Relaxed structures: amorphous Ga50In31W19 oxide

A learned potential made each cell by melting and quenching, and DFT then relaxed it at 0 K.

A cell of the glass, with its volume free (Ga17In11O63W7), relaxed in r2SCAN+rVV10:
98
Lattice="10.9404 0 0 0 10.9404 0 0 0 10.9404" pbc="T T T"
O 5.377 3.674 0.047
O 9.956 0.674 0.232
In 3.454 0.059 0.331
In 0.047 9.708 0.27
W 8.496 1.826 0.375
O 2.98 2.105 0.41
O 1.299 7.765 0.547
In 5.558 5.638 0.897
O 8.148 3.487 0.974
O 5.198 0.893 1.069
O 3.773 6.719 1.113
O 7.109 9.211 1.197
O 1.924 9.978 1.231
Ga 4.514 2.633 1.394
O 4.304 9.286 1.462
W 2.855 8.199 1.603
O 1.053 4.727 1.677
In 9.077 5.169 1.651
O 7.821 1.066 1.928
Ga 6.373 10.685 1.891
O 7.208 6.097 2.128
O 10.251 9.571 2.261
O 4.747 4.36 2.404
O 10.087 6.781 2.502
O 1.332 2.232 2.917
O 4.009 2.18 3.187
W 0.842 3.896 3.242
O 9.892 3.879 3.2
O 2.439 7.954 3.306
W 9.894 8.293 3.415
O 6.388 10.931 3.726
O 9.746 0.91 3.796
Ga 7.115 6.8 3.878
O 8.188 8.407 3.95
In 7.752 1.546 4.033
O 2.566 4.376 4.062
O 6.468 3.209 4.2
W 4.758 3.711 4.162
O 5.577 7.652 4.453
In 2.619 1.341 4.595
O 3.568 10.388 4.681
O 0.325 5.247 4.753
O 0.072 8.311 4.804
O 0.979 0.065 4.99
O 4.75 5.241 5.111
O 7.882 5.778 5.134
In 2.019 9.097 5.099
In 5.479 9.701 5.075
O 0.772 2.679 5.385
W 10.417 1.054 5.468
In 9.368 4.494 5.493
Ga 1.994 5.408 5.5
O 8.914 2.439 5.57
O 4.086 2.62 5.592
Ga 4.753 6.899 6
O 2.689 7.054 6.026
O 9.378 10.648 6.143
O 6.834 10.528 6.48
O 4.827 8.592 6.776
O 2.695 1.1 7.179
O 2.187 4.644 7.176
O 1.675 9.261 7.188
O 10.769 1.488 7.332
Ga 4.254 2.024 7.343
Ga 0.803 3.211 7.294
O 9.088 8.507 7.401
O 10.201 4.292 7.454
O 5.22 5.894 7.628
W 8.175 10.053 7.569
Ga 1.917 7.575 7.785
O 5.774 1.527 8.12
Ga 2.195 10.665 8.252
Ga 3.543 5.266 8.432
O 8.515 6.144 8.401
O 8.931 0.22 8.701
O 4.067 3.406 8.66
Ga 6.742 5.842 8.661
O 0.518 6.888 8.735
Ga 9.727 7.44 8.782
In 4.9 8.594 8.82
O 3.326 7.164 8.874
O 6.932 9.244 8.939
O 7.243 4.104 8.997
Ga 9.19 4.384 9.047
O 1.111 2.679 9.092
Ga 10.615 1.291 9.206
Ga 6.027 2.769 9.436
O 3.638 10.153 9.374
O 0.846 10.775 9.514
O 9.496 2.697 9.822
Ga 2.633 3.129 9.925
O 2.642 4.952 10.101
O 6.299 6.952 10.186
O 7.128 1.4 10.308
O 9.389 8.418 10.34
O 9.882 5.365 10.619
Ga 7.528 8.496 10.585
In 0.946 5.886 10.717

A cell of the glass, with its volume free (Ga19In11O66W7), relaxed in r2SCAN+rVV10:
103
Lattice="11.0474 0 0 0 11.0474 0 0 0 11.0474" pbc="T T T"
O 7.161 3.976 0.034
O 5.391 8.436 0.029
Ga 4.687 10.247 0.042
W 6.008 2.303 0.112
O 10.059 0.961 0.211
O 4.709 1.054 0.221
O 9.644 5.899 0.227
O 7.892 9.7 0.232
W 7.467 5.548 0.837
W 0.152 5.236 0.923
O 10.666 3.547 1.013
O 10.411 9.249 0.978
O 3.22 9.684 1.07
Ga 9.208 10.678 1.141
O 4.617 3.511 1.213
In 0.703 1.79 1.378
Ga 6.654 8.764 1.377
O 0.927 6.925 1.495
In 1.286 9.121 1.461
O 5.946 5.867 1.637
O 6.825 1.952 1.66
O 8.016 7.472 1.713
O 5.692 10.362 1.885
O 2.343 2.754 2.419
O 8.514 5.058 2.414
O 1.018 11.03 2.412
Ga 4.086 9.524 2.744
O 8.476 0.033 2.757
O 0.583 4.947 2.908
O 3.192 5.767 2.932
O 5.37 8.11 2.885
Ga 6.589 0.677 3.074
W 3.97 3.188 3.08
O 2.233 8.325 3.234
O 4.796 1.657 3.37
O 10.651 2.175 3.393
Ga 4.999 6.27 3.385
Ga 8.759 6.854 3.37
W 1.621 6.596 3.49
O 5.417 4.439 3.607
O 10.631 7.131 3.732
Ga 9.2 1.232 3.981
In 7.422 4.038 4.038
O 8.558 8.628 4.112
O 3.37 10.54 4.108
O 7.524 1.991 4.175
Ga 1.543 10.974 4.179
Ga 10.999 3.737 4.27
O 7.369 6.261 4.484
O 6.103 10.597 4.57
O 3.377 3.57 4.747
In 6.556 8.481 4.739
Ga 10.225 8.546 4.898
O 0.407 9.842 5.089
O 9.349 4.058 5.207
O 1.679 6.396 5.203
O 4.971 7.016 5.176
Ga 4.548 0.099 5.444
O 1.487 1.064 5.641
O 9.399 0.557 5.675
O 1.033 3.813 5.706
Ga 2.5 2.567 6.078
O 6.956 3.97 6.155
O 4.187 1.673 6.318
In 5.941 5.72 6.407
O 10.136 7.886 6.599
O 7.327 9.224 6.555
Ga 8.005 11.031 6.671
O 4.294 9.777 6.758
In 0.066 11.008 6.93
W 8.73 4.283 7.028
Ga 1.19 4.883 7.226
O 6.427 0.481 7.441
O 7.93 5.896 7.505
O 10.372 4.748 7.573
Ga 5.86 9.748 7.843
O 2.273 3.397 7.873
Ga 0.436 7.787 7.925
In 8.431 7.955 7.855
O 1.238 9.475 7.936
O 1.586 6.42 8.028
O 8.498 2.894 8.102
O 9.142 10.577 8.112
O 5.083 5.98 8.236
Ga 3.033 9.886 8.187
In 4.751 1.495 8.321
O 2.735 0.683 8.442
O 10.994 1.527 8.356
O 6.421 8.187 8.649
Ga 1.571 1.998 8.984
O 10.035 7.815 9.15
O 3.579 8.198 9.078
O 4.768 10.488 9.244
In 9.177 1.232 9.374
O 4.913 3.104 9.611
W 4.94 7.174 9.6
O 7.149 1.461 10.052
O 7.299 6.645 10.431
O 1.935 2.368 10.726
In 3.294 4.025 10.667
O 1.393 5.055 10.725
O 4.163 5.961 10.668
In 9.173 8.007 10.949

A cell of the glass, with its volume free (Ga18In12O66W7), relaxed in r2SCAN+rVV10:
103
Lattice="11.1199 0 0 0 11.1199 0 0 0 11.1199" pbc="T T T"
O 4.992 3.493 0.056
Ga 10.291 7.846 0.074
O 8.506 8.327 0.081
O 0.709 1.746 0.477
O 5.267 10.318 0.638
Ga 0.975 5.325 0.727
O 10.925 9.632 0.824
O 4.72 5.895 0.95
O 2.369 4.139 1.065
In 6.382 4.673 1.069
O 3.431 1.446 1.16
Ga 4.761 7.718 1.177
O 8.093 10.766 1.216
O 8.404 5.351 1.325
O 0.045 6.81 1.315
O 8.84 2.612 1.437
Ga 1.935 2.426 1.664
W 4.802 0.516 1.799
O 6.182 1.59 1.772
Ga 7.926 8.997 1.842
O 10.817 4.232 1.909
O 6.515 7.768 1.852
O 1.653 10.961 2.283
W 9.121 4.218 2.505
W 0.189 10.107 2.591
O 3.904 8.241 2.733
In 8.206 1.031 2.75
O 9.492 8.567 2.895
O 6.906 4.138 3.071
O 10.226 0.298 3.284
O 1.289 2.433 3.377
In 10.938 6.943 3.358
O 4.652 11.071 3.483
O 3.886 3.35 3.603
O 1.676 5.945 3.579
O 0.826 8.855 3.712
O 7.246 9.652 3.699
O 9.51 5.335 3.922
Ga 3.085 7.093 3.911
In 5.905 7.835 3.878
O 9.158 2.739 3.986
Ga 5.282 4.374 4.051
O 4.708 6.128 4.166
O 7.103 1.108 4.446
Ga 10.918 2.217 4.426
In 2.166 4.066 4.459
Ga 5.98 10.737 4.82
In 8.774 8.605 4.988
O 7.424 7.007 5.101
O 0.219 3.826 5.379
O 10.456 7.129 5.422
In 7.562 2.808 5.523
O 5.36 9.06 5.463
O 2.749 7.693 5.633
O 0.185 0.903 5.689
O 5.887 4.072 5.833
Ga 10.128 5.193 5.862
O 3.116 4.701 6.288
O 8.438 4.63 6.496
Ga 7.042 5.928 6.542
O 9.068 9.891 6.47
O 2.841 0.102 6.605
O 5.885 0.408 6.557
In 1.013 7.42 6.7
W 1.096 0.038 6.965
In 4.388 8.021 6.953
O 0.657 9.447 7.148
O 8.324 1.845 7.212
O 5.308 6.091 7.265
O 4.043 2.431 7.368
W 4.403 4.197 7.433
In 7.72 10.981 7.41
O 0 5.733 7.458
Ga 4.397 0.456 7.64
O 7.728 7.079 8.002
O 2.649 7.532 8.242
O 4.543 9.674 8.235
O 6.113 3.539 8.44
O 0.87 0.872 8.498
Ga 7.882 2.989 8.565
O 3.688 4.644 9.042
Ga 10.443 5.257 9.063
O 9.318 3.799 9.227
O 7.234 10.452 9.356
O 4.77 0.772 9.463
W 7.616 7.108 9.798
Ga 5.422 9.958 9.845
Ga 5.551 2.372 9.878
O 9.489 6.573 9.933
O 0.477 7.969 9.887
W 2.304 8.071 9.926
O 2.105 9.912 9.981
O 9.804 0.766 10.113
O 6.199 8.185 10.078
O 7.374 2.016 10.168
O 6.936 5.555 10.251
O 0.33 4.458 10.361
In 0.584 0.015 10.503
Ga 8.109 0.331 10.624
In 10.192 2.772 10.842
O 3.887 8.369 10.82
O 2.302 6.384 10.853
Ga 3.637 4.847 10.96

A cell of the glass, with its volume free (Ga19In11O66W7), relaxed in r2SCAN+rVV10:
103
Lattice="10.9855 0 0 0 10.9855 0 0 0 10.9855" pbc="T T T"
O 9.38 4.409 0.064
In 1.044 8.635 0.348
In 8.911 0.25 0.37
In 5.543 5.871 0.443
O 0.995 4.751 0.586
O 2.816 10.124 0.666
O 10.635 10.167 0.735
O 7.081 1.613 0.848
In 8.836 6.409 0.899
O 7.562 9.644 0.957
Ga 5.233 2.234 1.055
Ga 2.453 5.728 1.136
O 0.247 2.288 1.294
O 3.987 4.773 1.405
O 7.214 5.185 1.492
O 5.232 7.567 1.709
Ga 5.88 9.312 1.677
O 3.574 2.139 1.996
O 9.302 0.958 2.354
O 0.756 8.594 2.435
O 4.96 10.694 2.464
Ga 10.631 10.091 2.6
In 2.891 0.213 2.669
Ga 7.642 1.865 2.7
O 5.947 2.936 2.735
O 9.262 7.427 2.666
O 2.444 6.227 2.895
Ga 4.116 3.629 3.023
O 0.896 0.404 3.199
Ga 10.811 1.948 3.172
O 8.509 3.45 3.297
Ga 6.923 4.599 3.318
In 4.4 7.039 3.482
O 6.688 8.955 3.561
Ga 1.486 7.574 3.702
O 0.658 3.636 3.877
O 5.081 5.071 3.88
O 7.331 6.323 4.026
W 8.124 7.921 4.005
O 9.423 9.654 3.963
O 2.981 8.673 4.068
O 7.278 0.806 4.213
In 5.496 10.819 4.522
O 3.496 0.514 4.694
O 3.501 3.338 4.774
Ga 8.859 0.128 4.95
O 9.927 1.667 4.864
O 0.715 6.551 5.005
Ga 8.917 3.242 5.186
O 7.035 3.79 5.322
W 0.552 4.719 5.333
O 9.722 4.9 5.4
O 4.065 6.792 5.525
Ga 4.03 4.96 5.668
O 8.4 8.048 5.757
Ga 3.423 1.861 5.893
Ga 3.384 8.509 5.908
O 5.085 9.373 5.917
O 5.443 1.554 6.153
O 2.267 4.952 6.385
O 2.039 9.794 6.45
O 0.353 3.5 6.713
O 8.371 10.67 6.692
W 6.437 2.887 6.81
O 8.357 2.526 6.923
O 6.602 6.393 6.917
O 5.111 4.147 7.089
O 10.52 9.052 7.117
Ga 8.645 8.919 7.394
O 2.967 2.352 7.591
Ga 5.226 9.151 7.708
O 3.647 8.153 7.848
W 0.932 9.928 7.843
O 0.123 0.53 7.937
Ga 1.675 3.934 7.995
In 9.077 1.015 8.204
O 6.844 8.586 8.337
O 8.931 7.229 8.355
O 0.902 5.844 8.452
O 6.483 2.33 8.598
W 7.067 6.411 8.565
O 4.81 10.709 8.554
O 7.683 4.757 8.879
In 2.898 6.581 8.935
In 4.383 3.047 9.072
Ga 10.637 6.98 9.088
O 2.312 10.552 9.144
O 3.025 4.54 9.216
O 0.831 8.545 9.173
O 5.334 6.287 9.346
O 0.78 2.98 9.449
O 8.514 10.292 9.425
O 9.313 2.001 10.093
W 3.839 10.642 10.145
Ga 7.212 9.108 10.182
In 7.624 3.262 10.415
O 4.206 1.381 10.541
O 7.377 7.228 10.54
O 5.589 3.636 10.742
O 5.273 9.518 10.711
O 10.485 7.129 10.92
W 10.955 3.434 10.958
O 2.59 7.143 10.95

A cell of the glass, with its volume free (Ga18In12O66W7), relaxed in r2SCAN+rVV10:
103
Lattice="11.0398 0 0 0 11.0398 0 0 0 11.0398" pbc="T T T"
O 3.545 9.698 0.037
O 10.496 6.129 0.085
In 5.369 10.879 0.145
O 3.818 3.995 0.715
Ga 7.534 8.635 0.847
O 9.417 9.102 0.844
O 3.358 7.034 0.856
Ga 5.109 2.667 1.206
O 5.801 9.007 1.283
Ga 6.85 5.416 1.492
O 10.735 0.44 1.638
O 8.562 4.336 1.66
Ga 10.004 5.47 1.689
O 7.896 7.005 1.832
O 4.922 0.961 1.942
In 2.433 4.404 2.101
Ga 4.573 7.875 2.075
O 1.338 2.59 2.227
O 6.207 3.72 2.22
O 0.765 5.471 2.357
O 5.291 6.2 2.425
O 8.252 0.109 2.583
In 9.895 9.503 2.745
O 2.312 0.106 2.857
W 0.838 1.029 2.986
Ga 7.847 3.616 3.285
O 9.764 5.952 3.516
O 4.033 8.953 3.474
O 0.221 8.074 3.574
In 4.31 11.028 3.678
O 3.592 4.206 3.795
Ga 8.159 6.864 3.796
O 9.137 2.356 3.935
Ga 5.175 5.21 4.026
O 8.332 8.746 3.969
O 7.223 5.226 4.063
O 10.963 10.639 4.089
W 7.779 0.723 4.181
W 0.59 6.188 4.242
O 2.331 6.595 4.297
O 6.767 2.324 4.386
O 6.251 10.864 4.597
O 0.854 1.79 4.722
O 0.71 4.391 4.871
O 3.918 1.647 4.958
O 5.392 6.826 5.109
Ga 0.333 9.103 5.13
In 2.443 3.131 5.227
In 3.7 7.987 5.309
O 8.755 0.072 5.496
Ga 5.413 2.492 5.66
In 10.294 2.937 5.655
O 5.537 4.323 5.798
O 10.93 6.723 5.797
O 8.103 7.026 5.785
O 1.955 9.016 5.837
Ga 8.316 8.965 5.837
Ga 6.531 5.885 6.245
O 4.226 9.951 6.398
O 10.082 9.143 6.468
O 8.991 4.155 6.711
O 3.418 6.606 6.989
O 3.217 3.721 7.065
O 5.672 1.491 7.194
In 9.417 6.126 7.212
O 7.269 9.626 7.219
Ga 2.554 10.046 7.232
O 0.719 2.652 7.293
Ga 5.666 10.663 7.259
O 9.269 1.729 7.373
O 1.244 0.192 7.595
In 10.238 10.916 7.568
O 1.037 5.191 7.658
O 7.135 6.183 7.943
W 2.785 5.305 7.968
O 6.926 3.505 8.483
W 8.633 3.072 8.556
O 2.721 8.853 8.614
O 10.56 6.935 8.654
In 4.945 2.669 8.828
W 1.331 2.04 8.87
O 3.071 1.583 9.001
O 4.192 4.61 9.139
O 5.708 10.352 9.093
O 9.638 4.415 9.204
Ga 7.481 9.723 9.196
O 9.405 9.997 9.24
Ga 6.361 6.739 9.474
Ga 0.3 5.382 9.587
O 2.222 6.149 9.704
O 4.595 7.281 9.703
O 0.15 1.039 9.794
O 1.227 3.607 9.799
O 8.652 1.979 9.978
O 7.636 7.999 10.043
In 10.166 8.071 10.257
W 2.85 8.262 10.307
O 5.523 1.906 10.628
O 6.145 5.492 10.842
Ga 4.198 5.61 10.789
O 1.137 8.494 10.78
In 9.444 0.32 11.012
O 7.49 10.514 11.004

A cell of the glass, with its volume free (Ga19In11O66W7), relaxed in r2SCAN+rVV10:
103
Lattice="11.0232 0 0 0 11.0232 0 0 0 11.0232" pbc="T T T"
O 5.137 5.028 0.071
O 2.275 1.968 0.177
O 9.467 9.115 0.204
O 3.194 10.019 0.312
O 9.151 5.159 0.595
O 8.275 1.121 0.692
O 3.195 6.988 0.748
O 0.038 7.108 0.723
Ga 5.101 3.049 0.911
Ga 1.949 3.535 0.958
O 10.209 2.776 1.112
In 1.682 0.325 1.225
O 6.72 7.84 1.24
Ga 4.746 10.555 1.232
O 6.818 3.698 1.448
O 5.594 1.241 1.476
W 10.422 8.532 1.748
O 3.649 3.673 1.931
Ga 10.083 4.445 2.001
O 0.892 4.628 2.111
O 0.263 10.036 2.082
In 2.169 6.299 2.353
In 7.574 1.244 2.617
O 3.296 0.138 2.659
O 5.311 9.565 2.737
O 1.214 1.847 2.808
W 6.136 7.764 2.925
O 9.215 8.158 2.983
O 0.804 7.683 3.057
Ga 6.978 4.328 3.234
O 6.857 6.135 3.17
In 3.26 2.181 3.322
O 4.439 7.132 3.35
O 8.95 4.625 3.431
O 8.115 10.46 3.467
O 9.354 1.699 4.034
O 6.999 2.649 3.981
Ga 0.121 2.001 4.242
O 2.486 5.773 4.352
O 6.953 8.45 4.375
In 4.309 10.508 4.397
O 4.752 1.485 4.599
O 5.396 4.493 4.595
Ga 4.326 5.963 4.869
Ga 0.46 7.692 4.863
W 8.624 9.388 4.895
O 0.036 3.757 4.971
O 10.545 9.373 4.953
O 2.595 3.025 5.099
Ga 9.594 4.858 5.143
Ga 5.699 2.829 5.447
Ga 1.625 4.544 5.426
O 10.535 6.371 5.628
Ga 8.571 1.562 5.698
O 0.421 1.079 5.818
O 5.474 9.856 5.974
O 2.989 0.089 6.069
O 8.53 8.067 6.142
O 8.392 10.741 6.069
O 1.653 8.243 6.209
In 1.109 10.236 6.296
O 4.321 6.911 6.403
Ga 3.017 1.914 6.517
O 7.129 2.388 6.542
O 8.578 4.914 6.684
O 4.565 2.796 7.032
O 1.767 5.389 7.038
O 9.511 2.362 7.126
Ga 2.715 6.994 7.218
In 9.281 6.713 7.542
Ga 0.119 1.746 7.629
W 5.444 9.937 7.745
O 1.776 2.552 7.773
Ga 8.067 3.436 7.797
O 0.249 10.919 8.143
O 5.966 0.523 8.258
O 6.748 8.857 8.264
O 3.797 9.594 8.434
O 9.77 8.6 8.542
Ga 5.034 3.567 8.617
O 6.682 4.441 8.627
In 1.372 4.382 8.828
O 3.765 4.902 8.82
O 10.657 5.716 8.893
O 2.63 7.259 9.091
O 10.82 2.708 9.43
O 8.977 0.219 9.453
W 10.348 9.95 9.531
O 8.24 2.734 9.719
O 8.215 6.699 9.73
O 5.116 7.339 9.88
Ga 2.781 8.975 9.902
O 0.945 9.255 10.047
O 5.261 2.515 10.141
In 6.734 0.989 10.236
W 3.896 6.106 10.296
In 6.997 8.35 10.297
Ga 9.966 6.334 10.455
In 7.324 4.735 10.633
W 9.752 1.855 10.675
O 2.115 4.886 10.692
O 6.008 10.141 10.798
O 10.911 0.418 10.901
